Relaxed structures from a DFT study of these cases:
- Sn on Ga's site with added H near the interface of amorphous SiO2 on amorphous InGaZnO4 (model 2)
- Sn on Ga's site near the interface of amorphous SiO2 on amorphous InGaZnO4 (model 2)

They can include metastable forms and reference structures, such as a clean host or a free molecule. Learned potentials proposed many of the starting structures, and made any amorphous part.

A periodic cell (Ga19In20O150Si35SnZn20, net moment 1 μB), relaxed in r2SCAN:
245
Lattice="11 0 0 0 11 0 0 0 26.7144" pbc="T T T"
In 0.014 8.957 0.029
O 7.024 1.407 0.107
In 8.449 5.813 0.144
O 3.541 8.988 0.117
Zn 9.057 1.092 0.238
O 7.305 3.904 0.462
Zn 10.723 3.471 0.588
O 6.654 6.88 0.651
O 6.774 9.46 0.873
Zn 5.913 0.17 0.967
O 9.764 10.459 0.98
Ga 2.567 10.444 1.093
Zn 2.649 7.479 1.195
O 9.712 7.685 1.181
Zn 2.342 2.456 1.706
O 3.9 6.14 1.665
O 9.576 2.342 1.823
O 1.483 9.083 1.797
O 4.251 10.994 1.785
O 1.018 3.971 2.004
O 9.038 5.251 2.132
O 1.634 0.753 2.157
In 8.482 9.133 2.197
Zn 10.617 6.502 2.403
Zn 10.582 0.598 2.46
In 7.87 3.38 2.515
In 5.673 6.597 2.506
O 3.536 3.226 2.932
O 1.444 6.742 2.932
In 2.784 5.133 3.153
O 6.625 1.876 3.314
O 7.404 7.601 3.287
O 6.632 4.886 3.436
Ga 4.602 10.175 3.435
O 8.976 10.672 3.54
Ga 1.74 8.477 3.619
In 10.938 3.467 3.709
O 3.651 8.624 3.675
O 6.383 10.102 3.806
Zn 4.816 2.25 3.949
Ga 8.314 5.948 3.962
Zn 1.92 0.736 4.268
O 0.143 1.516 4.259
O 9.965 6.728 4.317
Ga 7.411 0.566 4.389
O 9.076 3.998 4.438
O 4.441 6.099 4.425
O 3.866 0.502 4.5
O 1.004 9.898 4.597
O 1.472 4.529 5.031
Zn 6.949 8.538 5.081
Ga 5.755 4.914 5.152
Zn 10.096 10.946 5.179
O 4.538 3.475 5.544
O 7.112 6.424 5.537
O 1.946 7.625 5.498
Ga 3.835 7.55 5.484
O 8.637 1.226 5.654
In 0.223 6.265 5.881
Ga 2.729 3.494 6.048
O 5.141 8.831 6.026
O 8.295 9.518 6.167
O 6.171 0.862 6.277
O 2.293 1.698 6.279
In 8.993 3.138 6.409
O 6.957 4.087 6.412
Ga 1.157 9.328 6.408
In 4.338 10.935 6.509
O 10.88 8.084 6.973
O 10.996 10.793 6.973
O 9.548 5.269 7.114
O 4.107 6.603 7.146
Ga 7.68 5.689 7.181
Zn 7.836 0.281 7.294
Zn 6.076 2.571 7.278
O 2.721 9.787 7.267
Ga 0.837 1.365 7.42
O 10.818 2.901 7.469
Zn 5.556 7.825 7.708
Sn 9.101 8.57 7.727
O 2.742 4.04 7.81
O 7.49 7.402 8.031
O 8.005 2.177 8.155
Ga 2.989 5.81 8.368
Zn 10.959 4.513 8.521
O 4.363 0.671 8.577
O 1.16 6.01 8.74
Zn 3.261 2.449 8.822
O 8.325 10.03 8.916
O 5.355 3.105 8.982
O 7.204 5.127 9.02
O 1.615 1.28 9.119
O 9.828 7.332 9.298
O 5.223 8.836 9.263
In 3.383 9.854 9.252
Ga 8.576 2.691 9.809
O 4.148 5.825 9.846
Ga 8.57 6.063 9.839
Ga 5.614 4.677 9.896
Ga 0.631 7.427 9.938
O 2.464 7.977 9.9
O 9.934 1.501 10.204
O 9.478 4.399 10.184
Zn 9.675 10.604 10.231
In 5.253 1.431 10.4
Ga 0.686 1.954 10.542
In 6.858 9.014 10.483
O 0.062 9.241 10.708
O 3.643 2.704 10.8
O 1.047 3.739 10.914
O 7.326 2.208 11.129
Ga 3.741 7.214 11.176
O 8 7.165 11.211
O 3.384 10.723 11.151
O 5.966 10.766 11.431
Ga 2.75 3.992 11.649
O 5.941 4.851 11.713
O 8.49 9.861 11.716
Zn 10.611 4.699 11.845
O 0.105 6.651 11.789
O 5.409 7.955 11.937
In 1.563 10.107 11.897
O 0.813 1.08 12.157
O 2.969 5.776 12.25
In 9.672 8.224 12.281
O 2.871 8.374 12.496
In 7.498 0.532 12.612
Zn 6.931 3.491 12.623
In 6.76 6.472 12.803
In 4.424 9.81 12.825
Zn 1.504 7.149 13.164
O 2.659 3.465 13.426
O 8.105 4.803 13.519
O 6.161 2.046 13.591
O 10.448 3.724 13.611
O 0.353 8.908 13.586
O 9.031 0.896 13.87
In 0.988 2.187 13.856
O 8.372 7.525 13.882
O 2.387 10.587 13.913
O 5.686 10.652 14.248
In 3.471 5.148 14.266
O 5.313 6.217 14.418
Si 9.209 4.222 14.579
Si 1.149 9.891 14.662
Si 5.61 1.166 14.842
O 0.135 0.088 15.088
O 2.129 6.588 15.067
Si 9.501 0.097 15.163
O 8.853 9.635 15.244
O 4.116 1.607 15.275
O 8.424 3.113 15.449
Si 8.231 8.173 15.365
O 4.066 8.231 15.65
O 1.599 2.581 15.723
O 9.821 5.22 15.722
Si 5.338 7.231 15.713
O 6.649 8.134 15.725
O 1.539 9.027 15.962
O 6.585 1.37 16.132
Si 2.556 7.791 16.106
Si 3.118 2.505 16.157
O 3.857 4.061 16.188
O 9.148 0.839 16.545
Si 8.026 1.99 16.539
O 8.959 7.442 16.596
O 5.157 6.243 16.982
Si 9.389 5.972 17.102
Si 4.659 4.785 17.465
O 3.122 2.014 17.677
O 2.61 7.428 17.665
O 5.918 3.913 17.896
O 8.161 5.233 17.857
O 8.076 2.59 18.03
O 10.562 6.155 18.191
O 0.724 0.81 18.398
Si 7.413 3.965 18.531
O 3.645 4.875 18.69
Si 1.987 1.797 18.797
Si 2.583 7.91 19.216
O 9.853 9.779 19.235
O 1.374 3.209 19.282
O 2.99 9.458 19.418
Si 10.839 0.057 19.548
Si 10.859 6.555 19.744
O 1.12 7.555 19.774
O 2.877 1.086 19.951
O 7.41 4.001 20.136
O 3.624 7.059 20.092
Si 3.792 5.466 20.203
O 9.915 1.14 20.343
O 9.678 7.431 20.436
O 0.135 5.167 20.549
Si 2.553 10.602 20.496
Si 9.279 8.995 20.587
O 0.956 10.5 20.596
Si 1.253 3.994 20.695
O 5.256 5.268 20.772
O 7.687 9.051 20.937
O 2.658 4.722 21.068
Si 6.501 4.479 21.397
Si 9.375 0.589 21.781
O 0.975 2.849 21.8
O 9.817 9.982 21.812
O 7.752 0.536 21.86
O 3.194 10.466 21.94
O 5.887 3.221 22.202
Si 7.229 10.008 22.2
O 7.32 5.483 22.319
O 5.641 9.842 22.303
O 10.02 1.5 22.941
Si 4.391 10.585 22.996
Si 0.45 2.232 23.192
O 4.885 1.079 23.343
O 9.628 4.98 23.402
O 8.829 7.41 23.357
Si 5.328 2.604 23.573
Si 8.281 5.888 23.554
O 7.856 9.746 23.677
O 1.376 1.174 24.017
O 3.976 3.336 24.15
O 0.457 3.438 24.246
O 0.966 5.954 24.235
O 3.848 9.9 24.342
Si 8.878 8.681 24.365
Si 10.786 4.869 24.5
O 6.495 2.787 24.694
O 3.241 7.312 24.751
O 10.323 9.178 24.812
O 7.61 5.657 24.969
Si 2.084 6.333 25.341
Si 4.001 8.634 25.33
O 5.592 8.343 25.368
Si 1.228 1.217 25.649
Si 3.493 3.483 25.689
O 8.155 8.23 25.766
O 2.781 4.921 25.876
O 10.263 4.892 26.052
O 10.81 1.776 26.203
O 2.411 2.317 26.225
Si 6.417 2.874 26.317
O 1.561 10.758 26.252
O 1.32 7.117 26.529
Si 6.718 8.244 26.495
O 4.806 3.136 26.621

A periodic cell (Ga19In20O150Si35SnZn20, charge +1), relaxed in r2SCAN:
245
Lattice="11 0 0 0 11 0 0 0 26.7144" pbc="T T T"
O 1.314 6.982 0.036
In 8.348 5.713 0.051
In 0.002 9.083 0.055
Zn 8.983 1.129 0.233
O 6.987 1.397 0.175
O 3.552 9.075 0.161
Zn 10.692 3.428 0.565
O 7.238 3.909 0.552
O 6.717 6.881 0.711
O 6.849 9.454 0.906
Zn 5.917 0.116 1.038
O 9.753 10.55 0.995
Ga 2.553 10.535 1.109
Zn 2.758 7.618 1.273
O 9.836 7.807 1.279
Zn 2.342 2.588 1.679
O 3.988 6.244 1.708
Zn 0.011 6.306 1.675
O 4.226 0.055 1.811
O 9.525 2.395 1.784
O 1.469 9.161 1.797
O 0.972 4.142 1.921
O 1.617 0.875 2.123
O 9.149 5.35 2.058
In 8.569 9.2 2.258
Zn 10.565 0.741 2.428
In 7.934 3.477 2.626
In 5.78 6.648 2.573
O 3.435 3.32 3.026
O 1.403 6.768 2.97
In 2.87 5.288 3.228
O 6.621 2.034 3.373
O 7.51 7.668 3.408
Ga 4.542 10.243 3.477
O 8.947 10.829 3.531
O 6.835 5.109 3.631
Ga 1.568 8.529 3.615
O 3.505 8.729 3.678
O 6.35 10.211 3.738
In 0.12 3.631 3.754
Ga 8.662 6.082 3.784
Zn 4.82 2.401 3.988
Zn 1.936 0.829 4.217
O 0.191 1.661 4.229
Ga 7.368 0.673 4.422
O 9.246 4.144 4.406
O 4.482 6.264 4.41
O 3.86 0.634 4.481
O 0.931 10.009 4.587
O 9.891 6.952 4.801
Zn 6.841 8.655 5.048
Zn 10.112 0.162 5.103
O 1.561 4.633 5.092
Ga 5.788 5.158 5.294
Ga 3.727 7.718 5.433
O 1.809 7.76 5.525
O 8.639 1.381 5.646
O 4.597 3.648 5.587
O 5.016 9.031 5.933
O 8.189 9.677 6.03
Ga 2.782 3.572 6.117
O 6.654 6.772 6.129
O 6.154 1.03 6.218
In 0.279 6.271 6.157
O 2.345 1.758 6.289
In 9.07 3.281 6.413
O 7.081 4.259 6.369
Ga 1.171 9.452 6.4
In 4.303 0.105 6.505
O 10.931 10.873 6.918
O 3.966 6.693 7.025
Zn 6.1 2.782 7.224
O 9.576 5.275 7.246
Zn 7.776 0.547 7.315
Ga 7.77 5.824 7.289
O 2.702 9.922 7.264
Ga 0.865 1.419 7.421
O 10.904 2.978 7.434
Zn 5.559 7.761 7.479
O 0.021 8.278 7.466
Sn 9.164 8.987 7.54
O 2.841 4.072 7.874
O 8.025 2.361 8.136
O 1.105 6.054 8.225
Ga 2.996 5.9 8.338
O 8.239 7.447 8.346
O 4.432 0.643 8.587
Zn 0.019 4.457 8.728
O 8.347 10.286 8.796
Zn 3.318 2.456 8.852
O 5.412 3.1 8.992
O 7.165 5.327 9.027
O 5.431 8.776 9.024
O 1.651 1.355 9.085
In 3.551 9.743 9.177
Ga 0.704 7.777 9.294
O 2.581 7.795 9.587
Ga 8.584 2.692 9.834
O 4.161 5.773 9.802
Ga 8.713 6.146 9.814
Ga 5.66 4.68 9.899
O 0.388 9.535 10.081
O 9.958 1.517 10.164
O 9.452 4.368 10.194
O 10.323 7.03 10.229
Zn 9.752 10.606 10.176
In 5.311 1.393 10.408
In 6.902 8.885 10.435
Ga 0.699 1.968 10.514
O 3.66 2.616 10.818
O 1.03 3.801 10.789
O 7.34 2.122 11.114
Ga 3.681 7.088 11.137
O 3.439 10.571 11.066
O 7.878 7.083 11.185
O 6.021 10.643 11.323
Ga 2.732 3.907 11.634
O 8.63 9.701 11.558
O 5.922 4.735 11.727
In 1.533 10.088 11.732
O 5.312 7.885 11.849
Zn 10.565 4.645 11.925
O 0.889 1.081 12.097
O 2.988 5.67 12.223
In 9.652 7.924 12.248
O 2.708 8.247 12.32
In 7.522 0.356 12.533
Zn 6.945 3.387 12.66
O 10.783 6.285 12.842
In 6.695 6.383 12.79
In 4.345 9.665 12.787
Zn 1.463 7.02 13.194
O 0.285 9.06 13.289
O 2.585 3.398 13.4
O 6.156 1.883 13.514
O 8.088 4.726 13.533
O 10.345 3.453 13.608
O 8.978 0.703 13.838
O 8.165 7.562 13.83
O 2.431 10.486 13.802
In 0.952 2.082 13.889
O 5.649 10.504 14.154
In 3.458 5.048 14.258
O 5.267 6.209 14.392
Si 1.124 9.842 14.481
Si 9.183 4.089 14.582
Si 5.605 1.011 14.775
O 0.162 0.061 14.995
O 2.171 6.476 15.082
Si 9.519 10.972 15.142
O 4.133 1.5 15.243
O 8.966 9.481 15.328
O 8.31 3.016 15.432
Si 8.163 8.094 15.359
O 4.018 8.231 15.586
O 1.635 2.481 15.729
Si 5.29 7.228 15.692
O 1.421 8.887 15.74
O 9.86 5.014 15.75
O 6.591 8.142 15.779
Si 2.518 7.75 16.046
O 6.592 1.157 16.061
Si 3.156 2.404 16.145
O 3.888 3.967 16.146
O 9.183 0.771 16.494
Si 7.99 1.852 16.501
O 8.853 7.223 16.511
O 5.082 6.215 16.938
Si 9.406 5.828 17.084
Si 4.659 4.734 17.42
O 2.56 7.509 17.625
O 3.168 1.949 17.677
O 5.935 3.888 17.838
O 8.255 5.055 17.916
O 7.987 2.412 18.011
O 10.572 6.171 18.152
O 0.752 0.776 18.409
Si 7.409 3.823 18.517
O 3.649 4.813 18.65
Si 2.019 1.766 18.794
Si 2.59 7.908 19.195
O 1.395 3.179 19.264
O 9.874 9.769 19.257
O 3.001 9.446 19.453
Si 10.862 0.044 19.566
Si 10.864 6.542 19.712
O 1.145 7.516 19.78
O 2.895 1.077 19.973
O 3.668 7.03 20
O 7.36 3.842 20.124
Si 3.802 5.438 20.149
O 9.931 1.129 20.357
O 9.698 7.419 20.435
O 0.119 5.14 20.505
Si 2.568 10.595 20.522
Si 9.299 8.981 20.602
O 0.97 10.498 20.63
Si 1.255 3.989 20.659
O 5.252 5.209 20.75
O 2.649 4.739 21.028
O 7.709 9.035 20.968
Si 6.5 4.421 21.37
Si 9.395 0.582 21.796
O 0.985 2.871 21.798
O 9.829 9.971 21.837
O 7.772 0.524 21.902
O 3.214 10.473 21.969
O 7.374 5.451 22.223
Si 7.254 9.993 22.227
O 5.902 3.218 22.268
O 5.665 9.833 22.334
O 10.034 1.513 22.949
Si 4.414 10.576 23.018
Si 0.46 2.255 23.183
O 4.907 1.061 23.406
O 9.645 4.976 23.408
O 8.834 7.384 23.355
Si 8.275 5.861 23.494
Si 5.34 2.591 23.624
O 7.866 9.715 23.716
O 1.383 1.193 24.017
O 3.977 3.318 24.191
O 0.48 3.458 24.256
O 0.959 5.99 24.355
Si 8.896 8.643 24.372
O 3.868 9.87 24.358
Si 10.789 4.878 24.513
O 6.479 2.785 24.776
O 10.341 9.141 24.827
O 7.543 5.601 24.882
O 3.198 7.323 24.918
Si 4.013 8.651 25.39
Si 2.077 6.299 25.481
O 5.598 8.326 25.456
Si 1.2 1.227 25.638
Si 3.485 3.454 25.718
O 8.188 8.148 25.779
O 2.791 4.889 25.95
O 10.23 4.898 26.067
O 10.772 1.773 26.179
O 2.378 2.313 26.25
O 1.533 10.77 26.255
Si 6.374 2.853 26.395
Si 6.769 8.241 26.535
O 4.764 3.101 26.693

A periodic cell (Ga19In20O150Si35SnZn20, charge +1), relaxed in r2SCAN:
245
Lattice="11 0 0 0 11 0 0 0 26.7144" pbc="T T T"
In 0.005 9.018 0.021
In 8.415 5.765 0.061
O 3.55 9.028 0.143
Zn 9.035 1.141 0.21
O 6.991 1.435 0.176
O 7.25 3.938 0.533
Zn 10.752 3.498 0.569
O 6.717 6.887 0.705
O 6.802 9.46 0.888
Zn 5.891 0.138 0.961
O 9.761 10.528 0.964
Ga 2.555 10.495 1.081
Zn 2.671 7.531 1.201
O 9.748 7.794 1.258
Zn 2.396 2.525 1.701
O 3.958 6.208 1.68
O 4.225 0.046 1.791
O 9.572 2.396 1.773
O 1.452 9.149 1.776
O 1.059 4.055 1.966
O 1.636 0.829 2.148
O 9.096 5.315 2.057
In 8.51 9.209 2.223
Zn 10.72 6.539 2.308
Zn 10.593 0.709 2.402
In 5.73 6.636 2.543
In 7.901 3.406 2.555
O 1.494 6.807 2.92
O 3.51 3.281 3.026
In 2.845 5.22 3.175
O 6.606 1.994 3.387
O 7.462 7.625 3.405
Ga 4.542 10.267 3.461
O 8.939 10.818 3.489
O 6.758 5.058 3.608
Ga 1.626 8.567 3.589
In 0.068 3.59 3.716
O 3.526 8.748 3.708
Ga 8.499 5.97 3.787
O 6.34 10.177 3.761
Zn 4.826 2.375 4.065
Zn 1.934 0.813 4.232
O 0.191 1.64 4.264
O 9.152 4.029 4.325
Ga 7.384 0.623 4.38
O 4.446 6.255 4.425
O 10.06 6.741 4.379
O 3.856 0.603 4.537
O 0.894 9.983 4.55
Zn 6.819 8.612 5.049
Zn 10.094 0.083 5.095
O 1.534 4.637 5.059
Ga 5.773 5.159 5.3
Ga 3.707 7.71 5.44
O 1.779 7.76 5.533
O 8.616 1.299 5.634
O 4.592 3.668 5.633
O 8.29 9.527 5.936
O 5.02 8.988 5.974
Ga 2.774 3.653 6.119
In 0.235 6.318 6.063
O 6.71 6.709 6.142
O 6.153 0.997 6.311
O 2.418 1.843 6.343
In 9.077 3.193 6.321
O 7.072 4.197 6.345
Ga 1.05 9.456 6.388
In 4.351 0.003 6.557
O 0.017 10.987 6.847
O 9.627 5.149 6.946
O 3.972 6.746 7.078
Zn 6.073 2.771 7.223
O 2.639 9.902 7.211
Zn 7.832 0.607 7.339
Ga 7.799 5.686 7.295
Ga 0.905 1.478 7.356
O 10.857 2.932 7.493
Zn 5.529 7.746 7.529
O 10.866 8.395 7.473
Sn 8.774 8.869 7.676
O 2.76 4.179 7.886
O 8.041 2.435 8.133
O 1.013 6.127 8.187
O 8.734 7.035 8.258
Ga 2.925 6.018 8.38
O 6.695 8.762 8.546
O 4.322 0.615 8.63
Zn 10.958 4.516 8.562
O 8.659 10.521 8.711
Zn 3.334 2.588 8.822
O 5.368 3.098 8.991
O 1.659 1.334 9.103
O 7.168 5.314 9.076
Ga 0.634 7.814 9.211
In 2.701 10.316 9.217
O 2.533 7.792 9.553
Ga 8.62 2.742 9.815
O 4.163 5.821 9.8
Ga 5.64 4.691 9.901
Ga 8.754 6.162 9.902
O 0.661 9.715 10.022
Zn 9.922 10.657 10.128
O 9.527 4.432 10.155
O 9.971 1.596 10.306
In 5.249 1.36 10.409
O 10.338 7.234 10.362
Ga 0.73 2.019 10.563
In 6.886 8.891 10.56
O 3.628 2.63 10.814
O 1.069 3.821 10.857
O 7.331 2.178 11.073
Ga 3.593 7.144 11.096
O 3.402 10.633 11.139
O 7.881 7.082 11.248
O 6.049 10.662 11.359
O 8.719 9.749 11.51
Ga 2.767 3.944 11.672
O 5.856 4.738 11.749
O 5.281 7.929 11.743
Zn 10.621 4.677 11.938
In 1.514 10.104 11.942
O 0.92 1.118 12.151
O 2.977 5.72 12.239
In 9.637 7.948 12.338
In 7.658 0.462 12.414
O 2.697 8.277 12.362
Zn 6.885 3.389 12.665
In 6.663 6.372 12.809
In 4.352 9.681 12.792
O 10.762 6.288 12.913
Zn 1.448 7.032 13.237
O 2.6 3.443 13.437
O 0.268 9.059 13.414
O 6.186 1.816 13.473
O 8.038 4.737 13.536
O 10.311 3.479 13.612
O 9.016 0.726 13.839
In 0.933 2.146 13.924
O 8.102 7.602 13.857
O 2.41 10.469 13.931
O 5.559 10.471 14.226
In 3.449 5.102 14.291
O 5.233 6.303 14.395
Si 9.145 4.112 14.585
Si 1.1 9.852 14.625
Si 5.588 0.999 14.759
O 0.143 0.085 15.087
O 2.149 6.51 15.123
Si 9.498 0.003 15.17
O 4.134 1.577 15.195
O 8.937 9.513 15.338
O 8.272 3.035 15.428
Si 8.127 8.133 15.391
O 9.821 5.038 15.748
Si 5.265 7.283 15.732
O 3.981 8.266 15.662
O 1.629 2.525 15.753
O 6.566 8.194 15.835
O 1.377 8.892 15.879
O 6.559 1.176 16.054
Si 3.161 2.436 16.142
Si 2.494 7.757 16.126
O 3.879 4.005 16.166
O 9.136 0.799 16.512
Si 7.946 1.881 16.509
O 8.838 7.252 16.518
O 5.088 6.231 16.947
Si 9.382 5.851 17.089
Si 4.64 4.765 17.449
O 3.176 1.937 17.661
O 2.562 7.467 17.691
O 5.905 3.912 17.883
O 8.223 5.085 17.913
O 7.952 2.443 18.015
O 10.556 6.178 18.15
O 0.752 0.766 18.398
Si 7.39 3.854 18.537
O 3.616 4.856 18.663
Si 2.021 1.757 18.779
O 1.399 3.175 19.239
O 9.874 9.757 19.246
Si 2.568 7.902 19.255
O 2.986 9.441 19.483
Si 10.853 0.041 19.557
Si 10.841 6.535 19.719
O 1.11 7.524 19.811
O 2.897 1.073 19.959
O 7.378 3.879 20.142
O 3.631 7.031 20.084
Si 3.78 5.436 20.18
O 9.913 1.123 20.337
O 9.661 7.407 20.425
O 0.109 5.124 20.489
Si 2.554 10.606 20.537
Si 1.243 3.967 20.645
Si 9.278 8.976 20.59
O 0.957 10.514 20.634
O 5.243 5.205 20.739
O 7.685 9.045 20.944
O 2.635 4.707 21.042
Si 6.495 4.441 21.382
Si 9.383 0.577 21.781
O 0.966 2.83 21.761
O 9.811 9.964 21.822
O 7.761 0.532 21.88
O 3.183 10.499 21.991
O 7.334 5.484 22.249
Si 7.229 10.005 22.203
O 5.898 3.226 22.258
O 5.638 9.866 22.302
O 10.032 1.492 22.939
Si 4.402 10.604 23.021
Si 0.457 2.24 23.166
O 4.892 1.09 23.402
O 9.623 4.977 23.379
O 8.829 7.399 23.352
Si 8.268 5.877 23.504
Si 5.327 2.618 23.62
O 7.833 9.722 23.692
O 1.391 1.2 24.011
O 3.973 3.36 24.18
O 0.478 3.463 24.208
O 0.951 5.992 24.253
Si 8.877 8.668 24.357
O 3.887 9.907 24.375
Si 10.786 4.881 24.47
O 6.475 2.805 24.763
O 3.227 7.335 24.794
O 10.315 9.183 24.806
O 7.564 5.628 24.908
Si 2.062 6.36 25.37
O 5.596 8.312 25.424
Si 4.012 8.645 25.359
Si 1.222 1.25 25.635
Si 3.474 3.515 25.707
O 8.178 8.182 25.772
O 2.757 4.947 25.905
O 10.247 4.898 26.023
O 10.802 1.811 26.179
O 2.395 2.346 26.241
O 1.552 10.791 26.246
Si 6.373 2.892 26.38
Si 6.751 8.237 26.518
O 1.304 7.135 26.572
O 4.765 3.169 26.675

A periodic cell (Ga19In20O150Si35SnZn20, charge +1), relaxed in r2SCAN:
245
Lattice="11 0 0 0 11 0 0 0 26.7144" pbc="T T T"
In 8.415 5.791 0.082
In -0.001 9.039 0.052
Zn 9.04 1.18 0.231
O 7.004 1.468 0.172
O 3.543 9.047 0.156
O 7.261 3.963 0.543
Zn 10.763 3.532 0.591
O 6.717 6.906 0.732
Zn 5.9 0.169 0.942
O 6.801 9.483 0.901
O 9.75 10.559 0.984
Ga 2.563 10.513 1.095
Zn 2.673 7.552 1.218
O 9.743 7.832 1.306
Zn 2.4 2.537 1.705
O 3.956 6.224 1.683
O 4.244 0.064 1.784
O 9.586 2.442 1.812
O 1.456 9.173 1.808
O 1.062 4.068 2.002
O 9.099 5.341 2.102
O 1.646 0.845 2.158
In 8.491 9.25 2.258
Zn 10.597 0.725 2.41
Zn 10.708 6.583 2.363
In 7.904 3.445 2.579
In 5.727 6.645 2.565
O 1.49 6.827 2.946
O 3.527 3.3 3.011
In 2.827 5.223 3.164
O 6.634 2.014 3.392
O 7.47 7.642 3.436
Ga 4.577 10.274 3.448
O 8.95 10.85 3.523
O 6.761 5.073 3.636
Ga 1.659 8.587 3.614
In 0.033 3.582 3.731
O 3.563 8.752 3.695
Ga 8.502 5.997 3.835
O 6.373 10.2 3.771
Zn 4.848 2.39 4.03
Zn 1.942 0.838 4.242
O 0.175 1.628 4.251
Ga 7.392 0.666 4.438
O 9.156 4.076 4.412
O 4.441 6.239 4.406
O 3.876 0.627 4.494
O 10.065 6.755 4.465
O 0.953 10.01 4.615
Zn 10.108 0.128 5.111
O 1.526 4.605 5.076
Zn 6.832 8.65 5.073
Ga 5.732 5.15 5.315
Ga 3.742 7.695 5.438
O 1.826 7.755 5.53
O 4.574 3.624 5.633
O 8.639 1.342 5.697
O 5.02 9.01 5.976
O 8.281 9.599 5.977
Ga 2.742 3.558 6.114
In 0.296 6.255 6.103
O 6.655 6.769 6.12
O 6.15 1.024 6.244
O 2.308 1.743 6.287
In 9.037 3.274 6.42
O 7.048 4.268 6.387
Ga 1.177 9.439 6.417
In 4.31 0.078 6.512
O 3.987 6.652 7.03
O 10.911 10.844 6.951
O 9.57 5.317 7.144
Zn 6.051 2.793 7.225
Ga 7.759 5.832 7.294
O 2.699 9.918 7.282
Zn 7.756 0.581 7.358
Ga 0.832 1.413 7.428
O 0.012 8.249 7.44
O 10.869 2.975 7.45
Zn 5.557 7.747 7.503
Sn 9.183 9.03 7.574
O 2.8 4.054 7.877
O 7.999 2.397 8.155
O 1.099 6.054 8.217
Ga 2.987 5.88 8.335
O 8.251 7.464 8.348
O 4.425 0.65 8.595
Zn 0.03 4.459 8.723
O 8.318 10.319 8.802
Zn 3.299 2.445 8.853
O 5.392 3.116 9.004
O 7.156 5.353 9.031
O 5.421 8.771 9.041
O 1.628 1.353 9.089
In 3.546 9.75 9.191
Ga 0.695 7.772 9.285
O 2.567 7.804 9.593
Ga 8.575 2.715 9.847
O 4.14 5.773 9.81
Ga 8.704 6.175 9.82
Ga 5.652 4.696 9.904
O 0.358 9.541 10.064
O 9.943 1.534 10.17
O 9.45 4.393 10.175
O 10.322 7.037 10.241
Zn 9.73 10.627 10.198
In 5.303 1.414 10.415
Ga 0.688 1.976 10.521
In 6.873 8.896 10.465
O 3.633 2.61 10.822
O 1.019 3.81 10.792
O 7.331 2.14 11.126
Ga 3.66 7.097 11.143
O 3.418 10.572 11.078
O 7.865 7.098 11.195
O 6 10.663 11.334
Ga 2.724 3.915 11.636
O 8.608 9.715 11.566
O 5.912 4.748 11.73
In 1.508 10.088 11.724
Zn 10.559 4.663 11.923
O 5.291 7.898 11.863
O 0.869 1.085 12.101
O 2.974 5.677 12.231
In 9.637 7.938 12.259
O 2.683 8.252 12.328
In 7.497 0.37 12.552
Zn 6.935 3.403 12.672
In 6.681 6.394 12.801
In 4.315 9.678 12.808
O 10.765 6.296 12.853
Zn 1.45 7.019 13.205
O 0.26 9.083 13.284
O 2.575 3.403 13.402
O 6.134 1.905 13.523
O 8.08 4.745 13.534
O 10.335 3.471 13.611
O 8.966 0.727 13.839
O 8.148 7.582 13.835
O 2.412 10.496 13.804
In 0.938 2.093 13.891
O 5.639 10.524 14.158
In 3.444 5.05 14.269
O 5.252 6.215 14.398
Si 1.103 9.854 14.479
Si 9.175 4.11 14.586
Si 5.589 1.031 14.785
O 0.145 0.074 15.001
O 2.157 6.479 15.093
Si 9.501 10.995 15.147
O 4.114 1.507 15.253
O 8.936 9.508 15.329
O 8.297 3.039 15.434
Si 8.145 8.115 15.364
O 3.999 8.242 15.579
O 1.62 2.496 15.731
Si 5.271 7.238 15.696
O 1.397 8.889 15.73
O 9.848 5.037 15.753
O 6.573 8.152 15.785
Si 2.501 7.762 16.049
O 6.579 1.183 16.069
Si 3.139 2.413 16.156
O 3.876 3.974 16.156
O 9.169 0.797 16.498
Si 7.977 1.88 16.509
O 8.848 7.25 16.511
O 5.061 6.228 16.942
Si 9.392 5.852 17.086
Si 4.639 4.748 17.431
O 2.547 7.54 17.63
O 3.149 1.956 17.687
O 5.916 3.906 17.86
O 8.228 5.085 17.906
O 7.975 2.443 18.017
O 10.552 6.186 18.161
O 0.736 0.789 18.421
Si 7.395 3.854 18.528
O 3.623 4.835 18.654
Si 2.002 1.78 18.808
Si 2.57 7.932 19.203
O 1.382 3.198 19.268
O 9.856 9.785 19.269
O 2.987 9.468 19.469
Si 10.846 0.059 19.58
Si 10.846 6.56 19.721
O 1.122 7.543 19.779
O 2.878 1.094 19.989
O 3.644 7.05 20.006
O 7.365 3.89 20.135
Si 3.786 5.458 20.153
O 9.921 1.145 20.372
O 9.677 7.435 20.443
O 0.112 5.16 20.512
Si 2.551 10.614 20.542
Si 9.28 8.998 20.616
O 0.954 10.511 20.643
Si 1.246 4.004 20.666
O 5.246 5.242 20.734
O 2.642 4.751 21.037
O 7.689 9.06 20.978
Si 6.488 4.46 21.376
Si 9.39 0.598 21.813
O 0.976 2.879 21.796
O 7.768 0.551 21.917
O 9.815 9.984 21.851
O 3.187 10.494 21.994
Si 7.235 10.024 22.235
O 5.878 3.25 22.254
O 7.336 5.487 22.258
O 5.644 9.888 22.33
O 10.041 1.519 22.966
Si 4.397 10.624 23.031
Si 0.463 2.272 23.192
O 4.874 1.117 23.405
O 9.62 4.989 23.402
O 8.822 7.409 23.371
Si 8.261 5.885 23.519
Si 5.317 2.643 23.62
O 7.836 9.735 23.725
O 1.396 1.228 24.034
O 3.968 3.388 24.191
O 0.477 3.487 24.247
O 0.945 6.018 24.274
Si 8.877 8.674 24.381
O 3.888 9.93 24.391
Si 10.782 4.906 24.494
O 6.471 2.831 24.761
O 3.224 7.357 24.809
O 10.315 9.185 24.834
O 7.559 5.639 24.926
Si 2.057 6.385 25.388
O 5.594 8.329 25.445
Si 4.011 8.666 25.373
Si 1.226 1.274 25.658
Si 3.477 3.542 25.72
O 8.179 8.183 25.798
O 2.751 4.97 25.922
O 10.245 4.93 26.05
O 10.81 1.839 26.213
O 2.404 2.367 26.261
O 1.547 10.812 26.266
Si 6.382 2.925 26.378
Si 6.749 8.253 26.539
O 1.302 7.16 26.593
O 4.775 3.202 26.681
